Relaxed surfaces of Sc3Ag (Imma)

Miller indices refer to the conventional cell with roughly a = 6.3 Å, b = 8.8 Å, c = 6.4 Å. A slab's termination, or an adsorbate's site, needn't be the most stable one. Unless it was free, the lattice is the bulk crystal's, which may come from another functional.

A (011) slab with H added as an adsorbate (4 Ag, 1 H and 12 Sc atoms), relaxed in r2SCAN with the first 8 atoms held:
17
Lattice="6.2963 0 0 -3.1254 5.4658 0 0 0 23.5729" pbc="T T F"
Sc -1.974 4.798 6.145
Ag 2.831 2.01 6.659
Sc -0.419 2.075 6.953
Sc 1.161 4.8 6.953
Sc 1.862 0.721 8.96
Sc 3.47 3.491 8.96
Ag 0.019 3.642 9.252
Sc 5.002 0.751 9.726
Sc 1.393 2.844 11.367
Ag -3.045 5.419 11.837
Sc 2.932 0.1 12.095
Sc 4.54 2.871 12.095
Sc 0.548 1.51 14.146
Sc 2.132 4.241 14.146
Ag 3.676 1.52 14.374
Sc -0.998 4.231 14.842
H 0.758 3.213 15.324

A (011) slab with H added as an adsorbate (4 Ag, 1 H and 12 Sc atoms), relaxed in r2SCAN with the first 8 atoms held:
17
Lattice="6.2963 0 0 -3.1254 5.4658 0 0 0 23.5729" pbc="T T F"
Sc -1.974 4.798 6.145
Ag 2.831 2.01 6.659
Sc -0.419 2.075 6.953
Sc 1.161 4.8 6.953
Sc 1.862 0.721 8.96
Sc 3.47 3.491 8.96
Ag 0.019 3.642 9.252
Sc 5.002 0.751 9.726
Sc 1.386 2.83 11.355
Ag -3.055 5.43 11.848
Sc 2.938 0.11 12.098
Sc 4.526 2.894 12.091
Sc 0.428 1.541 14.172
Sc 2.099 4.259 14.161
Ag 3.482 1.638 14.372
Sc -1.071 4.327 14.85
H -2.847 5.298 15.345

A (011) slab with CO added as an adsorbate (4 Ag, 1 C, 1 O and 12 Sc atoms), relaxed in r2SCAN with the first 8 atoms held:
18
Lattice="6.2963 0 0 -3.1254 5.4658 0 0 0 23.5729" pbc="T T F"
Sc -1.974 4.798 6.145
Ag 2.831 2.01 6.659
Sc -0.419 2.075 6.953
Sc 1.161 4.8 6.953
Sc 1.862 0.721 8.96
Sc 3.47 3.491 8.96
Ag 0.019 3.642 9.252
Sc 5.002 0.751 9.726
Sc 1.411 2.841 11.373
Ag -3.056 5.449 11.842
Sc 2.88 0.11 12.039
Sc 4.584 2.875 12.088
Sc 1.893 4.412 14.135
Sc 0.325 1.538 14.333
Ag 3.398 1.712 14.27
Sc -1.366 4.384 14.992
C 3.059 5.251 15.523
O 0.931 0.499 16.041

A (011) slab with CO added as an adsorbate (4 Ag, 1 C, 1 O and 12 Sc atoms), relaxed in r2SCAN with the first 8 atoms held:
18
Lattice="6.2963 0 0 -3.1254 5.4658 0 0 0 23.5729" pbc="T T F"
Sc -1.974 4.798 6.145
Ag 2.831 2.01 6.659
Sc -0.419 2.075 6.953
Sc 1.161 4.8 6.953
Sc 1.862 0.721 8.96
Sc 3.47 3.491 8.96
Ag 0.019 3.642 9.252
Sc 5.002 0.751 9.726
Sc 1.407 2.809 11.339
Ag -3.058 5.348 11.793
Sc 2.963 0.045 12.127
Sc 4.499 2.849 12.146
Sc 0.605 1.489 14.114
Sc 2.142 4.168 14.332
Ag 3.714 1.519 14.444
Sc -0.768 4.028 15.169
C 0.965 2.821 15.573
O 1.058 4.075 16.116

A (011) slab (4 Ag and 12 Sc atoms), relaxed in r2SCAN with the first 8 atoms held:
16
Lattice="6.2963 0 0 -3.1254 5.4658 0 0 0 23.5729" pbc="T T F"
Sc -1.974 4.798 6.145
Ag 2.831 2.01 6.659
Sc -0.419 2.075 6.953
Sc 1.161 4.8 6.953
Sc 1.862 0.721 8.96
Sc 3.47 3.491 8.96
Ag 0.019 3.642 9.252
Sc 5.002 0.751 9.726
Sc 1.403 2.838 11.346
Ag -3.035 5.41 11.817
Sc 2.934 0.096 12.111
Sc 4.544 2.867 12.112
Sc 0.53 1.512 14.116
Sc 2.113 4.262 14.116
Ag 3.565 1.579 14.406
Sc -1.056 4.257 14.928

A (101) slab (4 Ag and 12 Sc atoms), relaxed in r2SCAN with the first 8 atoms held:
16
Lattice="6.2963 0 0 -0.1085 6.2953 0 0 0 22.0509" pbc="T T F"
Ag 3.119 0.028 10.111
Sc 0.281 0.318 10.093
Sc 2.781 2.861 10.093
Ag 6.239 3.15 10.074
Sc 4.896 4.471 11.94
Sc 4.366 1.302 12.338
Sc 1.758 5.055 12.338
Sc 1.229 1.886 12.735
Sc 1.932 1.195 7.538
Sc 5.04 1.963 7.861
Sc 1.11 4.37 7.861
Sc 4.285 5.071 8.124
Ag 6.035 3.351 14.343
Ag 3.006 0.14 14.439
Sc 3.218 3.414 14.642
Sc 5.924 6.166 14.642

A (101) slab (4 Ag and 12 Sc atoms), relaxed in r2SCAN with the first 8 atoms held:
16
Lattice="6.2963 0 0 -0.1085 6.2953 0 0 0 22.0509" pbc="T T F"
Sc 1.932 1.195 6.288
Sc 5.04 1.963 6.611
Sc 1.11 4.37 6.611
Sc 4.285 5.071 6.874
Sc 0.281 0.318 8.843
Sc 2.781 2.861 8.843
Ag 6.239 3.15 8.824
Ag 3.119 0.028 8.861
Sc 4.769 4.596 10.643
Sc 4.565 1.44 11.038
Sc 1.624 4.854 11.038
Sc 1.433 1.686 11.438
Ag 6.122 3.265 12.913
Ag 3.059 6.276 12.98
Sc 3.269 3.34 13.321
Sc 5.998 6.117 13.321

A (101) slab (4 Ag and 12 Sc atoms), relaxed in r2SCAN with the first 8 atoms held:
16
Lattice="6.2963 0 0 -0.1085 6.2953 0 0 0 22.0509" pbc="T T F"
Sc 3.218 3.414 6.159
Sc 5.924 6.166 6.159
Ag 3.006 0.14 6.362
Ag 6.035 3.351 6.458
Sc 1.229 1.886 8.066
Sc 4.366 1.302 8.463
Sc 1.758 5.055 8.463
Sc 4.896 4.471 8.861
Ag 3.142 0.006 10.667
Sc 0.248 0.284 10.726
Sc 2.815 2.894 10.726
Ag -0.046 3.14 10.677
Sc 4.268 5.087 12.715
Sc 5.058 1.977 12.938
Sc 1.096 4.351 12.938
Sc 1.947 1.18 13.241

A (101) slab with H added as an adsorbate (4 Ag, 1 H and 12 Sc atoms), relaxed in r2SCAN with the first 8 atoms held:
17
Lattice="6.2963 0 0 -0.1085 6.2953 0 0 0 22.0509" pbc="T T F"
Sc 3.218 3.414 6.159
Sc 5.924 6.166 6.159
Ag 3.006 0.14 6.362
Ag 6.035 3.351 6.458
Sc 1.229 1.886 8.066
Sc 4.366 1.302 8.463
Sc 1.758 5.055 8.463
Sc 4.896 4.471 8.861
Ag 3.139 0.009 10.658
Sc 0.224 0.264 10.74
Sc 2.833 2.919 10.74
Ag -0.032 3.126 10.663
Sc 4.233 5.122 12.764
Sc 5.073 2.054 12.978
Sc 1.019 4.335 12.978
Sc 1.954 1.174 13.194
H 5.486 3.89 13.863

A (101) slab with H added as an adsorbate (4 Ag, 1 H and 12 Sc atoms), relaxed in r2SCAN with the first 8 atoms held:
17
Lattice="6.2963 0 0 -0.1085 6.2953 0 0 0 22.0509" pbc="T T F"
Sc 3.218 3.414 6.159
Sc 5.924 6.166 6.159
Ag 3.006 0.14 6.362
Ag 6.035 3.351 6.458
Sc 1.229 1.886 8.066
Sc 4.366 1.302 8.463
Sc 1.758 5.055 8.463
Sc 4.896 4.471 8.861
Ag 3.123 0.024 10.65
Sc 0.205 0.282 10.74
Sc 2.816 2.938 10.74
Ag -0.051 3.145 10.71
Sc 4.243 5.113 12.72
Sc 5.047 1.998 12.987
Sc 1.075 4.362 12.987
Sc 1.936 1.191 13.159
H 3.128 6.208 14.057

A (101) slab with CO added as an adsorbate (4 Ag, 1 C, 1 O and 12 Sc atoms), relaxed in r2SCAN with the first 8 atoms held:
18
Lattice="6.2963 0 0 -0.1085 6.2953 0 0 0 22.0509" pbc="T T F"
Sc 3.218 3.414 6.159
Sc 5.924 6.166 6.159
Ag 3.006 0.14 6.362
Ag 6.035 3.351 6.458
Sc 1.229 1.886 8.066
Sc 4.366 1.302 8.463
Sc 1.758 5.055 8.463
Sc 4.896 4.471 8.861
Sc 0.234 0.368 10.694
Ag -0.052 3.148 10.693
Ag 3 6.283 10.698
Sc 2.875 2.84 10.771
Sc 4.385 4.999 12.563
Sc 1.197 4.418 12.801
Sc 4.97 1.959 13.037
C 3.106 3.198 12.999
Sc 1.859 1.365 13.302
O 3.358 2.34 14.189

A (101) slab with CO added as an adsorbate (4 Ag, 1 C, 1 O and 12 Sc atoms), relaxed in r2SCAN with the first 8 atoms held:
18
Lattice="6.2963 0 0 -0.1085 6.2953 0 0 0 22.0509" pbc="T T F"
Sc 3.218 3.414 6.159
Sc 5.924 6.166 6.159
Ag 3.006 0.14 6.362
Ag 6.035 3.351 6.458
Sc 1.229 1.886 8.066
Sc 4.366 1.302 8.463
Sc 1.758 5.055 8.463
Sc 4.896 4.471 8.861
Ag -0.024 3.117 10.612
Sc 0.306 0.299 10.714
Sc 2.8 2.837 10.714
Ag 3.075 6.261 10.736
Sc 4.4 4.959 12.708
Sc 5.006 1.95 12.895
Sc 1.123 4.403 12.895
Sc 1.666 1.455 13.493
O 5.604 3.775 13.906
C 0.297 2.802 14.109

A (031) slab with H added as an adsorbate (8 Ag, 1 H and 24 Sc atoms), relaxed in r2SCAN with the first 16 atoms held:
33
Lattice="6.319 0 0 -3.1595 10.5407 0 0 0 24.2738" pbc="T T F"
Sc 0 8.96 6.408
Sc 1.556 2.98 6.696
Sc 4.763 2.98 6.696
Ag 3.159 8.36 6.736
Sc -1.522 6.223 7.199
Sc 1.522 6.223 7.199
Sc 0 0.409 7.274
Ag 3.159 0.823 7.626
Ag 0 3.798 8.872
Sc 3.159 4.335 9.119
Sc -1.58 8.914 9.268
Sc 1.58 8.914 9.268
Sc 1.58 1.626 9.834
Sc 4.739 1.626 9.834
Sc 0 6.206 9.982
Ag 3.159 6.743 10.23
Ag 0 9.551 11.569
Sc 3.159 10.095 11.77
Sc 1.572 4.185 11.932
Sc 4.747 4.185 11.932
Sc 3.159 1.465 12.614
Sc -1.595 7.401 12.56
Sc 1.595 7.401 12.56
Ag 0 1.98 12.833
Ag 3.159 4.957 14.167
Sc 0 5.381 14.555
Sc -1.634 10.113 14.565
Sc 1.634 10.113 14.565
Sc 1.561 2.773 15.021
Sc 4.758 2.773 15.021
Ag 0 7.97 15.05
Sc 3.159 7.36 15.396
H 0 3.785 15.892

A (031) slab with H added as an adsorbate (8 Ag, 1 H and 24 Sc atoms), relaxed in r2SCAN with the first 16 atoms held:
33
Lattice="6.319 0 0 -3.1595 10.5407 0 0 0 24.2738" pbc="T T F"
Sc 0 8.96 6.408
Sc 1.556 2.98 6.696
Sc 4.763 2.98 6.696
Ag 3.159 8.36 6.736
Sc -1.522 6.223 7.199
Sc 1.522 6.223 7.199
Sc 0 0.409 7.274
Ag 3.159 0.823 7.626
Ag 0 3.798 8.872
Sc 3.159 4.335 9.119
Sc -1.58 8.914 9.268
Sc 1.58 8.914 9.268
Sc 1.58 1.626 9.834
Sc 4.739 1.626 9.834
Sc 0 6.206 9.982
Ag 3.159 6.743 10.23
Ag 0.044 9.573 11.516
Sc 3.145 10.102 11.83
Sc 1.544 4.14 11.908
Sc 4.707 4.246 11.902
Sc 1.674 7.238 12.493
Sc 3.113 1.486 12.661
Sc -1.509 7.561 12.741
Ag 0.042 2.042 12.751
Ag 3.212 5.021 14.12
Sc 1.037 9.754 14.313
Sc -0.133 5.314 14.518
Sc -2.172 10.362 14.845
Sc 5.061 2.337 15.083
Sc 1.73 2.943 15.113
Sc 2.798 7.355 15.45
Ag -0.56 7.909 15.459
H 0.472 1.532 15.935

A (031) slab with CO added as an adsorbate (8 Ag, 1 C, 1 O and 24 Sc atoms), relaxed in r2SCAN with the first 16 atoms held:
34
Lattice="6.319 0 0 -3.1595 10.5407 0 0 0 24.2738" pbc="T T F"
Sc 0 8.96 6.408
Sc 1.556 2.98 6.696
Sc 4.763 2.98 6.696
Ag 3.159 8.36 6.736
Sc -1.522 6.223 7.199
Sc 1.522 6.223 7.199
Sc 0 0.409 7.274
Ag 3.159 0.823 7.626
Ag 0 3.798 8.872
Sc 3.159 4.335 9.119
Sc -1.58 8.914 9.268
Sc 1.58 8.914 9.268
Sc 1.58 1.626 9.834
Sc 4.739 1.626 9.834
Sc 0 6.206 9.982
Ag 3.159 6.743 10.23
Ag 0 9.587 11.58
Sc 3.159 10.114 11.738
Sc 1.561 4.185 11.915
Sc 4.758 4.185 11.915
Sc -1.594 7.41 12.556
Sc 1.594 7.41 12.556
Sc 3.159 1.506 12.693
Ag 0 1.991 12.853
Ag 3.159 4.987 14.08
Sc 0 5.38 14.5
Sc -1.619 10.106 14.526
Sc 1.619 10.106 14.526
C 3.159 1.107 14.905
Sc 1.618 2.735 15.123
Sc 4.701 2.735 15.123
Ag 0 7.925 15.08
Sc 3.159 7.322 15.4
O 3.159 1.913 16.137

A (031) slab (8 Ag and 24 Sc atoms), relaxed in r2SCAN with the first 16 atoms held:
32
Lattice="6.319 0 0 -3.1595 10.5407 0 0 0 24.2738" pbc="T T F"
Sc 0 8.96 6.408
Sc 1.556 2.98 6.696
Sc 4.763 2.98 6.696
Ag 3.159 8.36 6.736
Sc -1.522 6.223 7.199
Sc 1.522 6.223 7.199
Sc 0 0.409 7.274
Ag 3.159 0.823 7.626
Ag 0 3.798 8.872
Sc 3.159 4.335 9.119
Sc -1.58 8.914 9.268
Sc 1.58 8.914 9.268
Sc 1.58 1.626 9.834
Sc 4.739 1.626 9.834
Sc 0 6.206 9.982
Ag 3.159 6.743 10.23
Ag 0 9.566 11.573
Sc 3.159 10.106 11.765
Sc 1.569 4.181 11.921
Sc 4.75 4.181 11.921
Sc 3.159 1.481 12.633
Sc -1.593 7.404 12.562
Sc 1.593 7.404 12.562
Ag 0 1.99 12.843
Ag 3.159 4.962 14.144
Sc 0 5.372 14.519
Sc -1.636 10.107 14.548
Sc 1.636 10.107 14.548
Sc 1.55 2.792 15.051
Sc 4.769 2.792 15.051
Ag 0 7.97 15.079
Sc 3.159 7.356 15.406

A (011) slab (4 Ag and 12 Sc atoms), relaxed in RPBE:
16
Lattice="6.3776 0 0 -3.146 5.5477 0 0 0 23.6733" pbc="T T F"
Sc -2.039 4.903 7.409
Ag 2.792 2.089 7.832
Sc -0.465 2.121 8.212
Sc 1.157 4.906 8.212
Sc 1.887 0.741 10.228
Sc 3.518 3.541 10.228
Ag 0.045 3.689 10.558
Sc 5.07 0.762 11
Sc 1.488 2.849 12.674
Ag -3.011 5.469 13.115
Sc 3.039 0.069 13.446
Sc 4.671 2.87 13.446
Sc 0.644 1.49 15.461
Sc 2.254 4.252 15.461
Ag 3.765 1.522 15.841
Sc -0.927 4.255 16.265

A (011) slab with H added as an adsorbate (4 Ag, 1 H and 12 Sc atoms), relaxed in RPBE with the first 9 atoms held:
17
Lattice="6.3776 0 0 -3.146 5.5477 0 0 0 23.6733" pbc="T T F"
Sc -2.039 4.903 6.159
Ag 2.792 2.089 6.582
Sc -0.465 2.121 6.962
Sc 1.157 4.906 6.962
Sc 1.887 0.741 8.978
Sc 3.518 3.541 8.978
Ag 0.045 3.689 9.308
Sc 5.07 0.762 9.75
Sc 1.488 2.849 11.424
Ag -3.01 5.47 11.869
Sc 3.044 0.07 12.178
Sc 4.674 2.87 12.175
Sc 0.666 1.49 14.224
Sc 2.273 4.226 14.223
Ag 3.864 1.468 14.552
Sc -0.877 4.233 14.931
H 0.886 3.2 15.417
